Relaxed structures: CdNi on amorphous Al2O3

The learned potential PET-MAD made the oxide and the electrode by melting and quenching. DFT then relaxed the atoms toward forces of 0.1 eV/Å.

A periodic stack of oxide and electrode (Al58Cd38Ni37O87), relaxed in r2SCAN:
220
Lattice="10.5 0 0 0 10.5 0 0 0 28.7479" pbc="T T T"
O 8.745 2.086 0.269
O 0.722 6.346 0.329
Al 1.476 2.723 0.479
O 6.28 6.431 0.504
O 8.731 8.022 0.475
O 8.934 5.519 0.628
Al 8.281 9.83 0.559
O 4.174 9.873 0.677
O 3.185 2.2 0.786
Al 4.538 1.013 0.941
O 1.615 9.12 1.129
O 0.087 3.669 1.187
Al 5 5.434 1.189
Al 7.362 7.436 1.416
O 0.753 1.168 1.495
O 3.382 6.032 1.48
O 6.845 9.052 1.639
Al 10.38 5.339 1.739
Al 9.11 1.982 2.003
O 8.456 0.302 2.095
O 5.676 1.032 2.3
O 7.741 3.121 2.598
O 5.72 4.771 2.616
Al 1.917 9.213 2.832
O 1.045 5.978 2.944
Al 6.84 10.251 2.911
O 7.363 6.721 3.042
Al 2.735 6.23 3.075
Al 7.614 4.844 3.181
Al 0.896 1.003 3.271
Al 6.376 2.256 3.334
O 9.358 5.187 3.374
O 2.603 0.233 3.473
O 10.102 2.197 3.501
O 0.329 9.754 3.577
O 2.696 7.882 3.757
O 3.291 4.938 4.114
O 6.058 9.111 4.231
O 7.152 0.968 4.313
O 5.075 2.881 4.332
Al 5.112 4.675 4.291
Al 0.077 5.881 4.436
Al 6.595 7.425 4.447
O 7.01 4.503 4.847
O 5.249 6.375 4.947
O 1.355 1.695 5.123
Al 10.478 2.798 5.119
Al 0.037 9.215 5.223
Al 2.57 0.469 5.256
O 0.391 7.437 5.263
O 0.761 4.451 5.351
Al 2.388 7.941 5.587
Al 2.546 4.655 5.735
Al 5.3 9.774 5.74
O 4.22 0.719 5.849
O 7.587 7.489 5.904
O 1.691 9.549 5.898
Al 7.778 1.032 5.951
Al 4.866 2.399 6.026
O 8.952 2.502 5.974
O 9.166 9.987 6.021
O 4.133 8.502 6.168
Al 7.651 3.724 6.312
O 2.806 6.35 6.332
O 3.777 3.679 6.456
Al 4.548 6.809 6.53
O 6.54 2.351 6.617
O 6.742 10.156 6.711
Al 8.018 8.939 6.885
O 8.077 4.932 7.452
Al 7.413 6.518 7.51
O 5.678 6.53 7.772
O 8.19 7.921 8.279
Cd 0.807 2.817 8.691
Cd 2.747 4.738 9.505
Cd 0.279 0.237 9.643
Cd 8.968 4.112 9.721
Cd 5.03 7.583 9.804
Cd 2.224 8.516 9.963
Cd 3.28 1.993 10.181
Cd 8.782 8.141 10.467
Cd 6.091 2.139 10.899
Cd 0.631 6.278 10.984
Ni 3.248 6.442 11.261
Cd 4.906 9.941 11.329
Ni 2.122 0.149 11.487
Cd 6.066 5.345 11.489
Cd 8.724 0.875 11.581
Ni 8.608 5.809 11.652
Ni 0.149 9.272 11.81
Ni 7.928 3.482 12.018
Cd 3.82 4.202 12.675
Cd 10.389 4.015 12.774
Cd 6.997 7.891 12.851
Cd 2.388 8.484 12.879
Ni 9.778 7.315 13.091
Ni 6.635 0.281 13.217
Cd 3.713 1.379 13.206
Ni 4.447 6.687 13.276
Cd 0.788 1.249 13.484
Cd 1.727 5.892 13.742
Ni 8.825 2.214 13.895
Ni 4.799 9.064 13.89
Cd 6.215 2.764 14.036
Cd 9.251 9.795 14.037
Cd 7.931 5.162 14.119
Ni 2.147 3.333 14.405
Ni 0.662 8.035 15.112
Ni 6.803 9.276 15.135
Ni 5.191 0.599 15.24
Ni 10.148 5.89 15.225
Ni 5.766 7.072 15.183
Ni 3.277 7.531 15.197
Ni 8.493 7.593 15.193
Ni 0.032 3.428 15.337
Ni 3.633 5.146 15.327
Cd 2.546 10.058 15.251
Ni 7.558 0.965 15.481
Ni 4.01 2.743 15.699
Ni 9.886 1.165 15.837
Ni 8.302 3.212 16.133
Ni 1.686 1.724 16.221
Cd 5.99 4.646 16.197
Ni 4.759 8.959 16.36
Ni 1.699 6.261 16.545
Ni 8.68 9.639 16.643
Ni 8.18 5.793 16.718
Ni 2.003 3.935 16.781
Ni 6.138 2.215 16.987
Ni 6.958 7.955 17.11
Ni 10.274 4.878 17.311
Ni 6.438 10.357 17.313
Cd 3.947 0.746 17.546
Cd 4.29 6.566 17.524
Cd 9.987 7.528 17.526
Ni 10.386 2.625 17.631
Cd 2.308 8.537 17.744
Ni 8.347 1.316 17.759
Cd 0.169 0.009 18.127
Cd 4.228 3.638 18.28
Cd 8.239 3.821 18.701
Ni 5.172 8.83 18.7
Cd 6.806 6.284 18.962
Cd 1.67 5.21 19.075
Cd 1.886 2.115 19.159
Cd 7.887 9.351 19.215
Cd 6.323 1.478 19.485
Cd 3.404 10.052 20.184
Al 6.489 5.298 21.31
O 2.062 5.694 21.32
O 9.657 7.073 21.498
O 6.106 1.558 21.657
O 5.006 4.38 21.908
Al 0.645 6.444 22.108
O 6.722 6.948 22.064
O 7.499 4.136 22.262
Al 3.438 5.134 22.295
Al 8.376 7.766 22.438
O 7.861 9.432 22.368
Al 6.73 0.203 22.638
Al 5.936 2.961 22.835
O 0.058 4.945 23.037
Al 8.964 4.282 23.129
O 3.965 6.729 23.08
Al 5.467 7.773 23.069
O 5.24 9.597 23.196
O 1.234 7.418 23.484
O 2.732 4.182 23.677
O 7.099 1.466 23.889
O 4.5 1.934 23.864
O 8.899 7.213 24.142
Al 4.333 0.147 24.323
Al 1.101 4.473 24.443
O 9.163 3.319 24.474
O 5.901 3.907 24.507
Al 2.713 6.861 24.451
O 6.24 7.206 24.547
O 2.658 0.546 24.809
Al 2.973 2.527 24.779
Al 0.023 7.321 25.006
Al 8.266 2 25.087
Al 5.685 5.562 25.094
O 1.294 2.917 25.241
O 3.107 8.412 25.34
O 1.284 5.982 25.377
Al 5.556 2.252 25.474
O 0.309 9.079 25.535
O 4.067 6.058 25.631
Al 7.79 7.353 25.608
O 5.345 0.366 25.75
Al 1.957 9.721 25.759
O 9.573 1.085 25.876
O 7.87 9.158 26.004
O 3.993 2.807 26.263
O 7.093 2.237 26.362
O 6.913 5.874 26.392
Al 9.455 9.887 26.43
Al 0.155 2.44 26.509
O 9.431 7.067 26.594
Al 4.143 7.546 26.561
Al 6.355 9.832 26.787
O 9.919 3.855 27.113
O 5.481 8.401 27.095
O 2.057 9.865 27.505
O 1.025 1.696 27.835
Al 6.507 5.244 27.936
O 3.09 7.321 27.97
O 7.177 0.144 28.127
Al 3.932 3.148 28.055
Al 7.114 2.024 28.15
O 9.796 10.001 28.176
O 2.332 4.137 28.319
O 4.833 4.696 28.338
Al 9.679 6.83 28.319
O 7.329 3.842 28.36
O 5.354 2.017 28.465
Al 9.099 3.818 28.611
Al 0.863 0.1 28.742
Al 2.353 5.852 28.663
Al 2.958 8.948 28.721

A periodic stack of oxide and electrode (Al58Cd38Ni37O87), relaxed in r2SCAN:
220
Lattice="10.5 0 0 0 10.5 0 0 0 28.018" pbc="T T T"
O 9.879 0.697 0.09
O 7.098 2.233 0.327
O 2.276 1.445 0.359
O 6.771 7.302 0.609
Al 2.084 7.662 0.843
O 2.115 9.484 0.799
Al 8.204 0.934 0.86
Al 0.239 9.652 1.011
O 4.026 7.711 1.091
O 5.062 3.371 1.162
Al 6.88 3.907 1.221
O 0.227 2.869 1.335
Al 1.341 4.355 1.397
O 2.159 6.063 1.645
O 0.412 7.974 1.747
Al 2.334 0.481 1.79
O 10.299 5.086 2.1
O 6.546 5.315 2.394
Al 7.112 6.966 2.355
O 0.752 0.181 2.531
O 8.547 0.393 2.451
Al 4.083 3.035 2.591
O 7.89 3.347 2.555
Al 9.626 3.51 2.561
O 2.572 3.932 2.777
Al 10.382 6.686 2.802
Al 4.391 7.911 2.786
O 3.607 1.268 2.857
O 8.669 7.064 3.204
O 6.093 8.203 3.167
Al 2.57 5.637 3.288
Al 9.868 0.705 3.522
O 3.543 9.159 3.727
O 4.027 6.466 3.768
O 9.965 2.454 3.952
O 5.09 3.49 3.992
Al 6.958 4.266 3.954
O 1.138 6.282 4.071
Al 4.111 0.284 4.226
O 8.877 4.838 4.623
O 5.832 0.178 4.726
Al 6.313 8.942 4.826
O 6.652 5.864 4.937
Al 8.355 6.542 4.992
O 9.722 10.401 5.096
O 7.368 2.904 5.189
Al 9.129 3.264 5.333
Al 5.008 6.325 5.333
O 7.773 8.319 5.471
O 2.652 2.729 5.613
Al 4.243 3.534 5.583
Al 3.282 8.707 5.584
O 4.972 8.086 5.701
O 9.878 7.181 5.796
O 3.287 10.485 5.824
Al 6.501 1.521 5.857
Al 0.974 6.395 5.872
Al 9.384 8.859 6.007
O 4.213 5.108 6.206
O 2.154 7.639 6.22
O 4.929 2.104 6.477
O 10.087 2.402 6.586
O 0.95 4.815 6.551
Al 9.41 0.752 6.757
Al 3.26 1.461 6.805
Al 1.262 3.15 6.767
O 7.678 0.818 6.865
O 9.795 9.705 7.474
O 2.049 2.015 7.912
Cd 7.839 4.766 8.764
Cd 2.455 7.139 8.966
Cd 7.125 0.046 9.151
Cd 5.048 5.409 9.196
Cd 10.218 6.123 9.368
Cd 0.274 9.05 9.406
Cd 5.29 8.547 9.603
Cd 1.512 1.288 10.066
Cd 6.346 2.8 10.262
Cd 9.182 1.432 10.711
Ni 3.946 6.891 11.05
Cd 2.664 9.313 11.19
Cd 4.058 1.463 11.623
Cd 9.082 4.675 11.727
Cd 1.434 6.39 11.888
Cd 3.631 4.403 11.95
Cd 6.163 5.854 12
Cd 10.251 9.326 12.316
Cd 1.042 3.032 12.365
Cd 5.059 8.711 12.716
Cd 7.34 0.229 12.808
Cd 6.146 3.012 13.242
Cd 7.87 7.92 13.157
Ni 3.533 6.642 13.523
Cd 1.953 0.487 13.626
Ni 1.875 8.373 13.65
Ni 7.816 5.263 13.904
Ni 3.419 2.698 13.965
Ni 2.04 4.849 14.123
Cd 9.547 1.388 14.172
Cd 10.222 6.502 14.187
Ni 9.92 3.965 14.262
Cd 4.907 0.505 14.441
Ni 4.57 4.735 14.505
Ni 5.776 6.783 14.454
Ni 1.249 2.67 15.074
Ni 7.81 3.139 15.17
Ni 4.025 8.311 15.154
Ni 6.435 9.007 15.216
Cd 9.926 9.128 15.335
Ni 7.868 7.087 15.614
Ni 5.39 2.771 15.829
Ni 6.533 5.055 15.843
Ni 1.573 7.383 15.8
Ni 2.24 9.631 15.784
Ni 3.075 1.379 16.04
Ni 3.464 6.113 16.145
Ni 0.685 0.711 16.219
Ni 3.167 3.711 16.159
Ni 8.842 4.974 16.156
Cd 7.48 0.855 16.268
Cd 0.88 4.858 16.466
Ni 9.735 2.694 16.628
Ni 5.571 7.303 16.85
Ni 9.882 6.994 16.978
Cd 4.956 10.043 17.242
Ni 4.942 4.746 17.373
Ni 3.16 8.239 17.403
Cd 8.009 8.839 17.574
Ni 1.535 2.482 17.66
Ni 0.767 8.921 17.668
Ni 7.588 6.152 17.848
Cd 7.256 3.436 17.91
Ni 2.447 0.191 18.028
Ni 1.519 6.609 18.209
Cd 4.235 2.324 18.272
Ni 2.692 4.51 18.376
Cd 10.186 0.702 18.53
Ni 3.925 6.445 18.632
Cd 10.086 4.082 18.968
Cd 6.008 7.625 19.479
Ni 5.18 4.611 19.626
Cd 9.69 6.946 19.566
Cd 2.473 8.301 19.831
Ni 7.58 5.285 19.925
Al 2.781 0.821 20.33
O 4.373 1.508 21.014
O 7.746 8.36 20.965
O 7.458 0.84 21.137
O 2.028 2.157 21.322
O 2.167 9.932 21.262
O 9.884 0.552 21.444
O 9.846 3.349 21.453
O 4.719 4.181 21.469
O 5.158 9.532 21.573
Al 8.487 9.794 21.609
Al 5.753 0.645 21.703
Al 8.796 1.959 21.661
Al 3.6 2.891 21.875
Al 7.525 6.827 21.857
Al 0.667 10.018 22.066
Al 0.924 3.213 22.173
O 5.641 6.913 22.236
O 10.087 8.659 22.28
O 7.29 4.949 22.531
O 2.222 4.351 22.574
Al 5.543 5.202 22.552
Al 4.796 8.379 22.749
O 6.01 1.213 23.367
O 8.346 2.328 23.378
O 8.204 9.923 23.379
O 8.054 7.228 23.563
O 3.858 2.714 23.704
Al 8.216 4.07 23.723
O 3.267 8.425 23.791
O 1.032 10.316 23.807
O 0.655 2.6 23.897
Al 9.292 8.491 23.886
Al 3.197 4.32 24.01
O 4.775 5.159 24.205
Al 7.648 0.87 24.262
O 5.635 8.702 24.303
O 9.619 4.728 24.591
Al 1.746 8.885 24.566
Al 5.027 1.771 24.746
Al 0.374 1.107 24.798
Al 7.003 7.803 24.867
O 0.292 7.924 24.868
Al 0.536 3.871 25.116
O 7.303 4.187 25.283
O 2.094 4.736 25.328
Al 4.177 9.197 25.255
O 3.99 0.489 25.366
O 9.268 0.656 25.379
O 6.543 0.906 25.708
O 8.327 8.65 25.661
Al 5.651 4.865 25.777
O 6.536 6.567 26.092
O 2.525 9.271 26.109
O 1.378 1.365 26.198
O 5.04 3.152 26.186
Al 8.783 4.439 26.333
O 10.165 3.329 26.61
Al 0.098 7.414 26.562
Al 9.002 9.991 26.72
O 9.342 6.195 26.831
O 5.159 8.8 26.772
Al 2.854 0.488 26.853
Al 2.612 5.348 26.949
O 4.353 5.803 26.985
Al 6.023 10.339 27.019
O 1.663 6.863 27.249
Al 7.726 6.481 27.419
O 10.188 8.863 27.465
Al 0.687 2.193 27.736
Al 5.382 2.351 27.743
Al 5.112 7.305 27.719
O 4.703 0.741 27.805
O 1.961 4.03 27.841
O 7.598 4.751 27.82
O 7.565 10.123 27.836

A periodic stack of oxide and electrode (Al58Cd38Ni37O87), relaxed in r2SCAN:
220
Lattice="10.5 0 0 0 10.5 0 0 0 28.5608" pbc="T T T"
O 8.708 8.451 0.081
O 6.442 0.057 0.31
O 1.008 0.715 0.276
O 6.104 7.452 0.415
O 8.649 1.892 0.5
Al 6.849 5.906 0.672
Al 7.02 8.904 0.698
Al 9.809 7.248 0.816
Al 10.183 1.428 1.185
Al 2.498 1.424 1.276
Al 3.805 6.031 1.29
O 5.362 5.036 1.37
Al 2.358 8.768 1.492
O 8.368 6.417 1.643
O 0.841 7.735 1.747
Al 7.48 0.913 1.754
O 3.484 2.771 1.972
O 6.388 2.202 2.192
O 3.609 7.649 2.212
Al 5.172 3.391 2.284
O 2.529 5.243 2.312
O 7.327 9.584 2.321
O 2.666 10.371 2.257
O 0.966 2.086 2.356
O 9.268 0.792 2.582
Al 1.421 6.46 2.982
O 10.376 5.715 3.331
Al 8.633 6.063 3.308
Al 2.768 3.609 3.418
Al 10.484 1.319 3.724
O 4.514 4.143 3.804
Al 2.689 0.255 4.014
O 8.266 4.462 3.976
Al 7.282 9.063 3.996
Al 3.98 7.81 4.055
O 8.428 7.564 4.213
O 2.083 7.385 4.324
O 5.837 8.023 4.256
O 3.07 1.926 4.426
Al 10.223 4.393 4.543
O 0.972 0.072 4.561
O 1.576 4.303 4.649
O 3.712 9.501 4.692
O 10.145 2.609 4.824
O 7.511 10.48 4.971
Al 4.758 4.807 5.406
O 4.255 6.526 5.361
O 5.816 2.401 5.647
Al 7.779 4.285 5.711
Al 4.123 2.131 5.909
O 6.373 5.348 5.944
O 9.309 5.425 5.942
Al 5.885 7.223 5.898
Al 8.969 7.22 5.905
Al 1.599 7.417 6.044
O 10.431 8.17 6.047
Al 7.077 1.26 6.112
Al 0.583 9.853 6.201
O 3.631 3.82 6.395
Al 1.927 4.333 6.436
O 8.236 2.723 6.5
Al 3.817 9.619 6.517
Al 9.989 2.296 6.625
O 7.477 7.784 6.637
O 2.137 9 6.729
O 3.758 0.773 6.882
O 1.687 5.973 6.943
O 10.217 0.61 6.984
O 5.151 8.544 7.008
O 0.646 3.45 7.232
O 6.852 0.294 7.573
Al 6.814 9.041 7.795
Cd 0.009 5.488 8.63
Cd 9.397 10.358 9.413
Cd 7.815 5.842 9.532
Cd 1.639 9.13 9.513
Ni 6.687 0.372 9.556
Cd 4.891 7.693 9.586
Ni 9.743 7.731 9.846
Cd 3.997 0.352 10.024
Ni 7.44 8.527 10.037
Cd 1.396 1.534 10.459
Cd 7.815 2.718 10.469
Cd 1.421 6.681 10.916
Ni 3.343 8.401 11.438
Ni 5.74 9.409 11.455
Ni 7.862 0.165 11.578
Ni 5.769 1.314 11.752
Cd 0.447 3.925 11.832
Cd 6.333 6.616 11.831
Ni 9.726 1.552 11.918
Cd 10.497 9.405 11.972
Cd 9.325 6.399 12.285
Cd 5.905 3.843 12.471
Ni 7.964 8.548 12.531
Cd 3.415 5.82 12.625
Cd 3.084 2.868 12.929
Cd 3.533 0.059 13.008
Ni 7.678 1.965 13.25
Ni 1.963 8.152 13.501
Ni 6.564 10.307 13.525
Cd 4.77 8.234 13.666
Ni 8.92 10.481 13.85
Ni 5.329 1.784 14.104
Ni 9.925 8.186 14.187
Cd 10.242 2.455 14.319
Cd 0.81 5.72 14.254
Cd 5.565 5.723 14.619
Cd 1.007 10.395 14.639
Cd 7.456 8.226 15.062
Cd 8.025 3.931 15.221
Ni 3.129 6.754 15.238
Ni 3.322 1.351 15.298
Ni 5.216 10.139 15.409
Ni 7.146 1.153 15.508
Ni 3.087 9.263 15.644
Cd 2.61 3.866 15.656
Ni 1.113 7.874 15.817
Cd 5.457 3.443 16.215
Cd 9.403 6.492 16.327
Ni 5.071 7.877 16.258
Ni 10.357 3.971 16.541
Cd 9.414 0.656 16.581
Ni 1.163 1.873 16.562
Ni 6.715 5.956 16.86
Ni 4.199 5.654 17.04
Ni 1.556 5.791 16.985
Ni 5.204 1.134 17.085
Ni 1.158 9.686 17.245
Ni 2.975 0.541 17.435
Ni 2.973 7.772 17.525
Cd 6.986 9.658 17.474
Ni 8.375 4.541 17.877
Cd 7.284 2.079 18.209
Ni 1.511 3.674 18.182
Ni 0.705 7.561 18.245
Ni 5.367 7.18 18.46
Ni 9.705 2.723 18.644
Cd 3.876 2.769 18.647
Cd 8.043 7.165 18.817
Cd 4.531 9.58 18.755
Cd 9.713 9.501 18.973
Cd 1.217 1.25 19.172
Cd 6.107 4.83 19.305
Cd 2.957 5.774 19.348
Cd 10.441 5.295 19.378
Ni 2.034 9.285 19.402
Al 8.454 2.511 20.857
O 6.819 3.134 21.207
O 6.966 0.06 21.434
O 2.464 9.223 21.383
O 9.809 6.393 21.491
O 10.121 9.392 21.588
O 3.284 6.275 21.657
O 4.545 1.174 21.825
O 7.033 5.985 21.781
O 9.403 3.7 21.941
Al 1.144 10.21 21.95
O 1.367 1.553 21.994
Al 3.468 7.954 22.02
O 5.198 8.489 21.951
Al 8.517 10.15 21.983
Al 8.598 5.282 22.108
O 9.151 1.292 22.169
Al 5.458 2.743 22.154
O 3.76 3.517 22.214
Al 5.514 10.242 22.269
Al 3.04 1.912 22.421
Al 6.648 7.529 22.439
Al 9.828 7.837 22.419
O 8.153 8.487 22.706
Al 10.4 2.443 22.753
Al 3.015 5.025 22.845
O 1.367 4.755 23.33
O 1.085 9.994 23.712
O 3.216 7.937 23.806
O 5.654 2.663 23.93
O 8.843 5.622 23.875
O 0.363 7.479 23.858
O 3.111 1.358 24.091
Al 0.167 5.721 24.142
O 5.49 10.3 24.053
O 6.23 7.237 24.178
O 4.118 5.316 24.319
O 0.353 2.296 24.458
Al 4.494 7.03 24.667
Al 1.673 8.474 24.703
Al 1.606 0.776 24.839
Al 4.75 1.347 24.867
Al 5.211 4.025 25.046
Al 7.516 6.197 24.982
O 6.55 4.926 25.583
Al 5.803 9.444 25.641
O 0.239 5.119 25.819
O 2.237 9.8 25.846
O 4.184 2.879 25.927
Al 0.445 3.197 26.067
O 2.013 7.152 26.097
O 4.65 8.052 26.142
O 7.392 9.222 26.182
O 8.59 6.786 26.294
O 5.072 0.393 26.37
O 1.497 1.608 26.474
Al 8.826 8.563 26.823
O 10.353 9.374 26.756
O 9.386 3.425 26.917
Al 2.931 2.566 27.078
Al 9.275 5.294 27.098
O 1.858 3.96 27.205
Al 1.548 5.751 27.18
Al 3.214 7.891 27.193
Al 1.288 10.178 27.346
O 6.352 2.558 27.628
Al 5.427 1.155 27.921
Al 7.936 3.066 27.927
O 7.858 4.858 28.224
O 0.012 6.105 28.186
O 3.081 6.373 28.239
O 3.621 1.527 28.348
O 2.486 9.057 28.323

A periodic stack of oxide and electrode (Al58Cd38Ni37O87), relaxed in r2SCAN:
220
Lattice="10.5 0 0 0 10.5 0 0 0 28.2257" pbc="T T T"
O 8.935 5.525 0.042
O 8.274 0.064 0.256
O 8.053 2.677 0.415
Al 4.925 4.842 0.542
Al 7.676 6.734 0.67
O 5.334 3.068 0.754
O 5.906 6.247 0.769
O 3.196 5.02 1.012
O 4.606 0.41 1.126
O 3.774 8.205 1.092
O 0.682 6.08 1.348
Al 2.137 7.302 1.271
Al 2.949 9.878 1.32
Al 0.772 1.812 1.381
O 7.014 8.258 1.65
Al 6.92 2.887 1.692
Al 8.527 0.378 1.922
O 1.589 3.231 1.888
O 2.168 0.851 1.995
Al 5.32 7.731 1.959
O 1.501 8.854 2.018
O 8.433 6.408 2.318
O 9.878 1.467 2.413
O 7.001 1.189 2.501
Al 2.129 4.831 2.53
O 9.263 9.424 2.57
Al 5.387 0.459 2.737
O 6.73 4.186 2.778
Al 10.082 5.987 2.763
O 2.587 6.569 2.905
Al 8.213 8.085 2.972
Al 2.741 2.208 3.131
O 5.209 9.26 3.126
O 5.218 6.694 3.494
Al 0.431 8.912 3.469
O 3.278 3.885 3.571
O 4.313 1.461 3.722
O 0.58 4.883 3.692
O 9.949 7.425 3.886
Al 6.458 5.402 3.983
Al 10.355 1.34 4.094
O 1.504 1.849 4.37
Al 3.414 7.02 4.397
O 7.513 8.197 4.626
O 10.49 10.173 4.647
Al 5.854 8.88 4.753
O 1.858 8.279 4.904
O 9.017 1.914 5.069
O 6.058 0.108 5.229
Al 3.859 4.245 5.204
O 7.842 5.628 5.168
O 5.499 4.748 5.334
Al 1.028 4.945 5.406
Al 4.697 1.431 5.547
O 2.744 5.631 5.458
Al 8.906 7.043 5.468
O 4.353 8.219 5.488
Al 7.43 1.229 5.756
O 3.233 0.378 6.132
Al 1.968 1.844 6.129
O 6.198 2.415 6.08
O 3.522 2.772 6.069
O 0.019 6.159 6.134
Al 2.994 9.155 6.155
O 0.865 3.444 6.286
Al 9.861 10.177 6.343
Al 0.852 7.677 6.369
Al 6.865 4.22 6.505
O 9.741 8.422 6.476
Al 9.849 2.586 6.652
O 0.424 1.062 6.834
O 8.304 0.236 6.877
O 8.431 3.466 7.051
O 2.003 8.434 7.422
Cd 6.546 5.583 8.854
Cd 7.569 10.482 8.949
Cd 8.354 3.299 9.313
Cd 5.522 8.213 9.509
Cd 1.876 8.119 9.654
Cd 0.466 2.347 9.838
Cd 9.447 6.101 10.008
Cd 3.166 2.441 10.616
Cd 1.8 4.985 10.745
Cd 3.859 10.073 10.836
Ni 8.655 1.285 10.899
Cd 6.123 2.248 10.894
Cd 9.443 9.077 10.981
Ni 7.207 7.086 11.113
Ni 6.853 9.894 11.221
Ni 7.499 4.674 11.292
Cd 5.061 5.443 11.587
Ni 0.654 7.078 11.707
Ni 3.198 7.317 11.764
Ni 1.619 9.186 12.03
Ni 5.435 8.231 12.245
Cd 0.318 0.802 12.358
Cd 9.562 3.364 12.445
Ni 2.812 0.992 12.849
Ni 4.316 3.012 12.849
Ni 1.681 3.126 12.837
Cd 8.906 6.196 12.953
Ni 7.683 8.551 12.992
Ni 3.021 5.083 13.085
Cd 5.434 0.629 13.191
Ni 0.734 5.281 13.319
Ni 3.595 9.2 13.35
Cd 8.239 0.554 13.409
Ni 10.144 8.536 13.512
Cd 6.913 3.47 13.585
Ni 6.5 6.497 13.609
Ni 1.844 7.494 13.767
Ni 4.238 6.962 13.931
Ni 1.549 9.846 14.355
Ni 4.899 4.703 14.526
Ni 3.043 3.216 14.84
Cd 5.855 8.865 14.922
Ni 3.527 0.54 15.012
Ni 10.303 6.645 15.088
Ni 8.245 7.73 15.123
Cd 1.032 1.742 15.195
Ni 5.174 2.275 15.407
Cd 10.004 4.102 15.396
Cd 2.564 5.827 15.582
Ni 3.383 8.633 15.619
Cd 9.743 10.027 15.74
Ni 1.167 8.177 16.021
Cd 7.145 0.654 16.122
Cd 5.922 6.299 16.259
Cd 7.117 3.742 16.542
Ni 8.585 5.899 16.703
Ni 4.266 4.084 16.766
Ni 1.989 10.282 16.81
Ni 3.201 1.903 16.921
Ni 1.727 3.79 16.949
Ni 4.71 10.392 16.929
Ni 0.565 6.049 17.237
Ni 9.626 7.93 17.175
Ni 7.228 8.371 17.213
Cd 4.511 8.037 18.094
Cd 0.732 1.69 18.215
Cd 5.32 2.273 18.347
Cd 9.791 4.14 18.389
Cd 2.915 5.587 18.496
Cd 1.43 8.209 18.592
Cd 9.411 9.844 18.918
Cd 6.491 10.133 18.948
Cd 3.242 0.173 19.039
Cd 8.159 6.881 19.085
Cd 8.123 2.022 19.182
O 9.473 5.914 20.709
O 0.129 0.397 21.253
O 2.999 0.325 21.367
Al 10.336 7.178 21.598
O 1.376 8.149 21.728
Al 1.471 9.955 21.719
O 7.956 1.656 21.806
Al 9.116 4.593 21.795
O 10.286 3.244 22.049
Al 9.646 1.512 22.079
O 7.412 4.309 22.085
O 5.047 2.77 22.191
Al 3.645 1.647 22.274
Al 6.788 2.707 22.49
O 0.922 5.828 22.525
O 9.202 8.102 22.495
O 2.681 3.135 22.623
O 6.399 7.147 22.56
Al 1.198 4.027 22.792
O 3.525 5.738 23.032
Al 2.244 7.066 22.966
O 3.713 8.183 23.149
Al 4.218 4.088 23.196
Al 7.663 8.293 23.249
Al 7.316 5.731 23.361
O 9.085 5.395 23.455
Al 4.901 6.854 23.538
O 1.669 10.172 23.529
O 4.146 0.774 23.824
O 9.602 0.971 23.843
O 5.751 5.003 23.838
O 7.127 9.809 23.79
Al 3.348 9.697 23.918
O 6.723 2.041 24.242
Al 7.904 0.682 24.414
Al 0.025 5.911 24.421
O 0.857 4.273 24.493
O 1.315 7.246 24.618
Al 0.533 0.373 24.666
O 7.612 7.153 24.656
Al 5.083 1.801 24.947
O 4.353 3.397 24.897
O 5.01 6.754 25.384
O 1.188 1.774 25.59
Al 5.214 4.922 25.639
O 3.272 9.097 25.58
Al 0.44 3.372 25.919
O 9.875 5.799 26.062
Al 6.622 7.237 26.107
Al 1.667 8.29 26.069
O 0.745 9.844 26.097
O 8.169 0.444 26.162
O 9.227 3.123 26.35
O 6.854 5.215 26.388
O 4.906 1.021 26.569
Al 8.518 4.753 26.733
O 5.907 9.018 26.746
Al 4.331 9.77 26.812
Al 1.577 0.811 27.075
O 4.253 4.63 27.114
Al 7.568 9.553 27.248
O 1.103 4.368 27.277
O 7.869 7.775 27.374
Al 8.828 1.616 27.485
O 1.464 7.311 27.572
Al 0.193 5.936 27.745
O 2.806 2.261 27.761
Al 2.704 4.031 27.82
O 2.789 10.157 27.766
O 0.163 1.379 28.023
Al 4.449 1.737 28.176
